Relaxed crystal structures

PdRh2Te6 (C2/m), relaxed in r2SCAN+rVV10:
{"group": "C2/m", "cell": {"a": 20.103, "b": 4.029, "c": 5.422, "beta": 90.8}, "sites": [["Pd", "2a", 0, 0, 0], ["Rh", "4i", 0.3399, 0, 0.5152], ["Te", "4i", 0.1226, 0, 0.2052], ["Te", "4i", 0.2179, 0, 0.7355], ["Te", "4i", 0.4541, 0, 0.2931]]}

PdRh2Te6 (C2/m), relaxed in r2SCAN+rVV10:
{"group": "C2/m", "cell": {"a": 20.663, "b": 3.98, "c": 5.298, "beta": 90.42}, "sites": [["Pd", "2a", 0, 0, 0], ["Rh", "4i", 0.3332, 0, -0.004], ["Te", "4i", 0.1142, 0, 0.2608], ["Te", "4i", 0.4425, 0, 0.2537], ["Te", "4i", 0.779, 0, 0.2516]]}

PdRh2Te6 (C2/m), relaxed in r2SCAN:
{"group": "C2/m", "cell": {"a": 20.783, "b": 3.992, "c": 5.398, "beta": 90.34}, "sites": [["Pd", "2a", 0, 0, 0], ["Rh", "4i", 0.3332, 0, -0.004], ["Te", "4i", 0.1139, 0, 0.2552], ["Te", "4i", 0.4423, 0, 0.2485], ["Te", "4i", 0.7787, 0, 0.246]]}

PdRh2Te6 (C2/m), relaxed in r2SCAN:
{"group": "C2/m", "cell": {"a": 20.147, "b": 4.046, "c": 5.485, "beta": 90.52}, "sites": [["Pd", "2a", 0, 0, 0], ["Rh", "4i", 0.3401, 0, 0.5175], ["Te", "4i", 0.1226, 0, 0.2051], ["Te", "4i", 0.217, 0, 0.7305], ["Te", "4i", 0.4545, 0, 0.2943]]}

Y4BiTe3 (R-3m), relaxed in r2SCAN+rVV10:
{"group": "R-3m", "cell": {"a": 4.383, "c": 42.538}, "sites": [["Bi", "3a", 0, 0, 0], ["Te", "3b", 0, 0, 0.5], ["Te", "6c", 0, 0, 0.2489], ["Y", "6c", 0, 0, 0.1267], ["Y", "6c", 0, 0, 0.3754]]}
